Relaxed surfaces of Bi3SnO7 (C2221)

Miller indices refer to the conventional cell with roughly a = 7.9 Å, b = 10.9 Å, c = 7.7 Å. A slab's termination, or an adsorbate's site, needn't be the most stable one. Unless it was free, the lattice is the bulk crystal's, which may come from another functional.

A (011) slab with H added as an adsorbate (24 Bi, 1 H, 56 O and 8 Sn atoms, net moment 1 μB), relaxed in r2SCAN with the first 25 atoms held:
89
Lattice="7.8043 0 0 0 13.215 0 0 0 26.0843" pbc="T T F"
O 7.489 6.359 6.038
O 6.315 3.488 6.096
O 1.672 3.68 6.153
O 2.529 9.697 6.492
O 5.609 9.452 6.621
O 4.179 6.788 6.768
O 0.119 13.184 6.88
Sn 0 4.509 6.979
Bi 2.031 7.702 7.006
Bi 6.104 1.63 7.06
Bi 3.483 4.374 7.115
Bi 6.092 7.413 7.199
Sn 4.043 10.754 7.155
Bi 7.552 11.045 7.158
Bi 1.859 0.999 7.421
O 5.643 11.952 7.458
O 2.798 12.335 7.54
O 0.029 8.453 7.912
O 4.14 2.315 7.959
O 1.643 5.251 8.149
O 7.682 2.668 8.228
O 6.485 5.489 8.308
O 2.494 7.762 9.109
O 3.902 10.486 9.106
O 5.545 7.931 9.246
O 7.631 11.117 9.304
O 3.871 4.47 9.511
O 1.53 0.907 9.593
O 6.18 0.924 9.708
Bi 4.233 2.289 10.116
Bi 2.172 11.871 10.126
Bi 5.756 12.018 10.136
Sn -0.001 2.155 10.212
Bi 2.051 5.694 10.23
Bi 7.479 8.711 10.185
Bi 5.734 5.541 10.342
Sn 3.889 8.773 10.263
O 6.163 3.357 10.722
O 7.772 6.627 10.891
O 3.93 12.844 10.914
O 1.316 3.554 10.971
O 5.487 9.699 11.217
O 2.406 9.76 11.289
O 3.827 7.162 11.52
O 6.522 12.156 12.132
O 0.121 1.649 12.222
O 1.714 12.257 12.414
O 3.486 2.351 12.716
O 7.67 8.928 12.887
O 2.189 5.238 13.02
O 5.265 5.173 13.001
Bi 1.666 3.168 13.106
Sn 0.021 13.144 13.296
Bi 5.748 3.129 13.387
Bi 0.195 6.502 13.388
Sn 3.821 6.524 13.439
Bi 1.786 9.904 13.367
Bi 5.944 10.025 13.465
Bi 3.541 13.135 13.509
O 7.749 3.943 13.945
O 2.082 7.629 14.034
O 5.218 7.922 14.105
O 1.617 0.926 14.262
O 0.075 11.427 14.389
O 6.443 0.767 14.567
O 3.477 11.213 14.67
O 2.485 3.276 15.31
O 5.441 3.523 15.532
O 3.761 6.14 15.465
O 7.614 6.351 15.587
O 3.868 0.604 15.779
O 6.471 9.7 15.846
Bi 2.036 1.394 16.306
Bi 5.601 7.799 16.251
Bi 2.046 7.279 16.45
Sn 7.758 11.198 16.375
Bi 5.966 1.034 16.602
Sn 3.771 4.391 16.593
Bi 7.183 4.463 16.619
O 3.745 8.764 16.675
O 1.432 9.962 16.763
Bi 3.323 10.974 16.76
O 1.535 12.591 16.811
O 0.225 2.004 16.957
O 6.332 12.261 17.173
O 2.255 5.358 17.474
O 5.402 5.066 17.605
O 3.341 2.587 17.78
H 2.861 2.932 18.548

A (011) slab with H added as an adsorbate (24 Bi, 1 H, 56 O and 8 Sn atoms, net moment 1 μB), relaxed in r2SCAN with the first 25 atoms held:
89
Lattice="7.8043 0 0 0 13.215 0 0 0 26.0843" pbc="T T F"
O 7.489 6.359 6.038
O 6.315 3.488 6.096
O 1.672 3.68 6.153
O 2.529 9.697 6.492
O 5.609 9.452 6.621
O 4.179 6.788 6.768
O 0.119 13.184 6.88
Sn 0 4.509 6.979
Bi 2.031 7.702 7.006
Bi 6.104 1.63 7.06
Bi 3.483 4.374 7.115
Bi 6.092 7.413 7.199
Sn 4.043 10.754 7.155
Bi 7.552 11.045 7.158
Bi 1.859 0.999 7.421
O 5.643 11.952 7.458
O 2.798 12.335 7.54
O 0.029 8.453 7.912
O 4.14 2.315 7.959
O 1.643 5.251 8.149
O 7.682 2.668 8.228
O 6.485 5.489 8.308
O 2.494 7.762 9.109
O 3.902 10.486 9.106
O 5.545 7.931 9.246
O 7.63 11.115 9.31
O 3.871 4.472 9.517
O 1.522 0.892 9.585
O 6.184 0.919 9.719
Bi 4.238 2.282 10.119
Bi 2.157 11.855 10.085
Sn 0.004 2.153 10.211
Bi 2.053 5.686 10.234
Bi 7.468 8.709 10.184
Bi 5.757 12.013 10.164
Bi 5.725 5.534 10.346
Sn 3.889 8.771 10.268
O 6.166 3.351 10.717
O 1.318 3.557 10.949
O 7.768 6.63 10.915
O 3.905 12.845 10.879
O 5.487 9.724 11.211
O 2.413 9.756 11.302
O 3.853 7.164 11.528
O 0.164 1.651 12.228
O 6.447 12.235 12.183
O 1.676 12.256 12.379
O 3.455 2.288 12.681
O 7.624 8.879 12.904
O 2.197 5.229 12.984
O 5.269 5.173 12.987
Bi 1.666 3.17 13.098
Sn 0.026 13.157 13.32
Bi 5.76 3.119 13.383
Bi 0.165 6.507 13.356
Sn 3.816 6.504 13.45
Bi 1.762 9.87 13.37
Bi 3.526 13.085 13.381
Bi 5.92 10.009 13.504
O 7.729 3.965 13.893
O 2.08 7.622 14.003
O 5.187 7.92 14.143
O 1.675 0.854 14.292
O 0.031 11.44 14.399
O 6.603 0.914 14.634
O 3.471 11.119 14.589
O 2.393 3.253 15.244
O 5.406 3.532 15.504
O 3.72 6.088 15.472
O 7.556 6.365 15.59
O 3.996 0.424 15.673
O 6.42 9.738 15.878
Bi 2.231 1.375 16.292
Bi 5.587 7.807 16.285
Bi 2.038 7.231 16.438
Sn 7.744 11.242 16.386
Bi 5.842 1.051 16.595
Bi 7.117 4.503 16.583
Sn 3.717 4.32 16.656
O 3.712 8.734 16.703
O 1.419 10.005 16.735
Bi 3.343 10.948 16.696
O 1.596 12.642 16.817
O 0.397 1.996 17.24
O 6.347 12.306 17.216
O 2.188 5.335 17.461
O 3.458 2.46 17.568
O 5.367 5.097 17.589
H 0.558 1.879 18.188

A (011) slab with H added as an adsorbate (24 Bi, 1 H, 56 O and 8 Sn atoms, net moment 1 μB), relaxed in r2SCAN with the first 25 atoms held:
89
Lattice="7.8043 0 0 0 13.215 0 0 0 26.0843" pbc="T T F"
O 7.489 6.359 6.038
O 6.315 3.488 6.096
O 1.672 3.68 6.153
O 2.529 9.697 6.492
O 5.609 9.452 6.621
O 4.179 6.788 6.768
O 0.119 13.184 6.88
Sn 0 4.509 6.979
Bi 2.031 7.702 7.006
Bi 6.104 1.63 7.06
Bi 3.483 4.374 7.115
Bi 6.092 7.413 7.199
Sn 4.043 10.754 7.155
Bi 7.552 11.045 7.158
Bi 1.859 0.999 7.421
O 5.643 11.952 7.458
O 2.798 12.335 7.54
O 0.029 8.453 7.912
O 4.14 2.315 7.959
O 1.643 5.251 8.149
O 7.682 2.668 8.228
O 6.485 5.489 8.308
O 2.494 7.762 9.109
O 3.902 10.486 9.106
O 5.545 7.931 9.246
O 7.635 11.113 9.302
O 3.864 4.462 9.504
O 1.55 0.935 9.59
O 6.201 0.925 9.728
Bi 4.225 2.289 10.112
Bi 2.184 11.867 10.082
Bi 5.767 12.028 10.138
Sn 0.015 2.169 10.214
Bi 2.047 5.695 10.238
Bi 7.483 8.699 10.189
Bi 5.727 5.547 10.335
Sn 3.884 8.767 10.273
O 6.177 3.377 10.713
O 7.754 6.601 10.884
O 3.931 12.863 10.859
O 1.331 3.567 10.979
O 5.478 9.685 11.235
O 2.383 9.785 11.235
O 3.782 7.208 11.597
O 6.518 12.127 12.145
O 0.138 1.657 12.221
O 1.699 12.233 12.404
O 3.502 2.39 12.705
O 7.686 8.935 12.839
O 5.254 5.163 13.008
O 2.174 5.288 13.028
Bi 1.682 3.196 13.128
Bi 5.763 3.115 13.329
Bi 1.78 9.991 13.311
Sn 0.024 13.151 13.294
Bi 0.172 6.496 13.419
Bi 5.957 9.993 13.449
Sn 3.82 6.499 13.502
Bi 3.558 13.172 13.501
O 7.733 4.003 13.886
O 2.101 7.674 14.169
O 5.275 7.831 14.152
O 1.632 0.924 14.271
O 0.076 11.421 14.378
O 6.403 0.749 14.515
O 3.51 11.207 14.587
O 2.428 3.317 15.244
O 5.474 3.477 15.476
O 3.692 6.064 15.555
O 7.576 6.362 15.597
O 3.862 0.469 15.719
O 6.608 9.59 15.85
Bi 2.089 1.425 16.346
Bi 5.676 7.742 16.28
Bi 2.112 7.546 16.367
Sn 7.798 11.169 16.358
Bi 5.937 1.004 16.565
Sn 3.799 4.252 16.599
Bi 7.187 4.402 16.564
O 3.81 8.823 16.552
O 1.522 9.929 16.639
Bi 3.376 11.095 16.676
O 1.564 12.555 16.8
O 0.196 1.952 16.864
O 6.328 12.204 17.111
O 3.375 2.488 17.599
O 5.425 4.959 17.597
O 2.319 5.229 17.665
H 2.263 4.875 18.56

A (011) slab with H added as an adsorbate (24 Bi, 1 H, 56 O and 8 Sn atoms, net moment 1 μB), relaxed in r2SCAN with the first 25 atoms held:
89
Lattice="7.8043 0 0 0 13.215 0 0 0 26.0843" pbc="T T F"
O 7.489 6.359 6.038
O 6.315 3.488 6.096
O 1.672 3.68 6.153
O 2.529 9.697 6.492
O 5.609 9.452 6.621
O 4.179 6.788 6.768
O 0.119 13.184 6.88
Sn 0 4.509 6.979
Bi 2.031 7.702 7.006
Bi 6.104 1.63 7.06
Bi 3.483 4.374 7.115
Bi 6.092 7.413 7.199
Sn 4.043 10.754 7.155
Bi 7.552 11.045 7.158
Bi 1.859 0.999 7.421
O 5.643 11.952 7.458
O 2.798 12.335 7.54
O 0.029 8.453 7.912
O 4.14 2.315 7.959
O 1.643 5.251 8.149
O 7.682 2.668 8.228
O 6.485 5.489 8.308
O 2.494 7.762 9.109
O 3.902 10.486 9.106
O 5.545 7.931 9.246
O 7.633 11.129 9.303
O 3.884 4.47 9.496
O 1.529 0.918 9.592
O 6.18 0.908 9.733
Bi 4.246 2.294 10.11
Bi 2.169 11.867 10.102
Sn 7.794 2.146 10.207
Bi 2.056 5.717 10.228
Bi 7.493 8.703 10.162
Bi 5.748 12 10.161
Bi 5.739 5.523 10.342
Sn 3.891 8.77 10.276
O 6.161 3.352 10.669
O 7.796 6.628 10.815
O 3.918 12.85 10.884
O 1.265 3.586 10.955
O 5.477 9.704 11.241
O 2.401 9.779 11.26
O 3.801 7.197 11.574
O 0.166 1.632 12.236
O 6.485 12.13 12.181
O 1.672 12.226 12.411
O 3.392 2.374 12.804
O 7.7 8.906 12.854
O 5.154 5.109 12.959
O 2.124 5.277 13.026
Bi 1.56 3.212 13.065
Bi 1.795 9.973 13.342
Sn 7.801 13.133 13.335
Bi 0.182 6.592 13.379
Bi 5.597 3.098 13.458
Sn 3.809 6.49 13.484
Bi 5.965 9.983 13.47
Bi 3.528 13.139 13.509
O 7.631 3.994 13.934
O 2.159 7.674 14.123
O 5.343 7.76 14.121
O 1.614 0.782 14.361
O 0.035 11.391 14.403
O 6.407 0.795 14.544
O 3.574 11.131 14.558
O 2.031 3.345 15.288
O 5.119 3.33 15.501
O 3.731 6.015 15.536
O 0.104 6.434 15.549
O 3.855 0.37 15.744
O 6.592 9.539 15.894
Bi 5.698 7.657 16.247
Bi 0.2 4.253 16.345
Bi 2.045 1.206 16.415
Bi 2.096 7.368 16.386
Sn 7.794 11.112 16.389
Bi 5.87 1.031 16.583
Sn 3.614 4.173 16.582
O 3.907 8.748 16.557
O 1.546 9.874 16.551
Bi 3.45 10.921 16.662
O 0.211 1.939 16.922
O 1.551 12.451 16.939
O 6.324 12.198 17.076
O 1.924 5.084 17.319
O 3.249 2.391 17.586
O 4.965 4.926 17.885
H 4.749 4.684 18.791

A (011) slab (24 Bi, 56 O and 8 Sn atoms, net moment 2 μB), relaxed in r2SCAN with the first 25 atoms held:
88
Lattice="7.8043 0 0 0 13.215 0 0 0 26.0843" pbc="T T F"
O 7.489 6.359 6.038
O 6.315 3.488 6.096
O 1.672 3.68 6.153
O 2.529 9.697 6.492
O 5.609 9.452 6.621
O 4.179 6.788 6.768
O 0.119 13.184 6.88
Sn 0 4.509 6.979
Bi 2.031 7.702 7.006
Bi 6.104 1.63 7.06
Bi 3.483 4.374 7.115
Bi 6.092 7.413 7.199
Sn 4.043 10.754 7.155
Bi 7.552 11.045 7.158
Bi 1.859 0.999 7.421
O 5.643 11.952 7.458
O 2.798 12.335 7.54
O 0.029 8.453 7.912
O 4.14 2.315 7.959
O 1.643 5.251 8.149
O 7.682 2.668 8.228
O 6.485 5.489 8.308
O 2.494 7.762 9.109
O 3.902 10.486 9.106
O 5.545 7.931 9.246
O 7.635 11.132 9.303
O 3.885 4.471 9.498
O 1.53 0.917 9.592
O 6.18 0.907 9.734
Bi 4.245 2.294 10.111
Bi 2.169 11.867 10.105
Sn 7.794 2.145 10.207
Bi 2.055 5.716 10.229
Bi 7.495 8.702 10.16
Bi 5.749 11.999 10.162
Bi 5.739 5.521 10.342
Sn 3.89 8.77 10.274
O 6.16 3.351 10.667
O 7.798 6.63 10.814
O 3.92 12.848 10.889
O 1.262 3.586 10.953
O 5.474 9.703 11.245
O 2.401 9.778 11.262
O 3.803 7.195 11.569
O 0.167 1.63 12.237
O 6.488 12.122 12.184
O 1.673 12.226 12.412
O 3.388 2.372 12.798
O 7.7 8.907 12.853
O 5.144 5.101 12.954
O 2.12 5.278 13.022
Bi 1.558 3.213 13.063
Bi 1.797 9.97 13.346
Sn 7.803 13.13 13.338
Bi 0.177 6.597 13.379
Bi 5.595 3.092 13.454
Sn 3.806 6.49 13.477
Bi 5.965 9.984 13.466
Bi 3.526 13.138 13.51
O 7.627 3.993 13.935
O 2.154 7.675 14.118
O 5.348 7.751 14.119
O 1.616 0.775 14.367
O 0.034 11.386 14.406
O 6.409 0.793 14.545
O 3.577 11.132 14.558
O 2.028 3.338 15.283
O 5.109 3.313 15.496
O 3.716 6.016 15.521
O 0.097 6.442 15.55
O 3.857 0.368 15.754
O 6.602 9.526 15.906
Bi 5.697 7.65 16.248
Bi 0.185 4.254 16.342
Bi 2.05 1.21 16.42
Bi 2.092 7.367 16.391
Sn 7.798 11.109 16.393
O 3.909 8.746 16.541
O 1.553 9.875 16.547
Bi 5.872 1.027 16.585
Sn 3.6 4.174 16.57
Bi 3.455 10.92 16.664
O 0.218 1.941 16.926
O 1.554 12.453 16.941
O 6.32 12.19 17.067
O 1.911 5.084 17.301
O 3.266 2.405 17.583
O 4.982 5.134 17.748
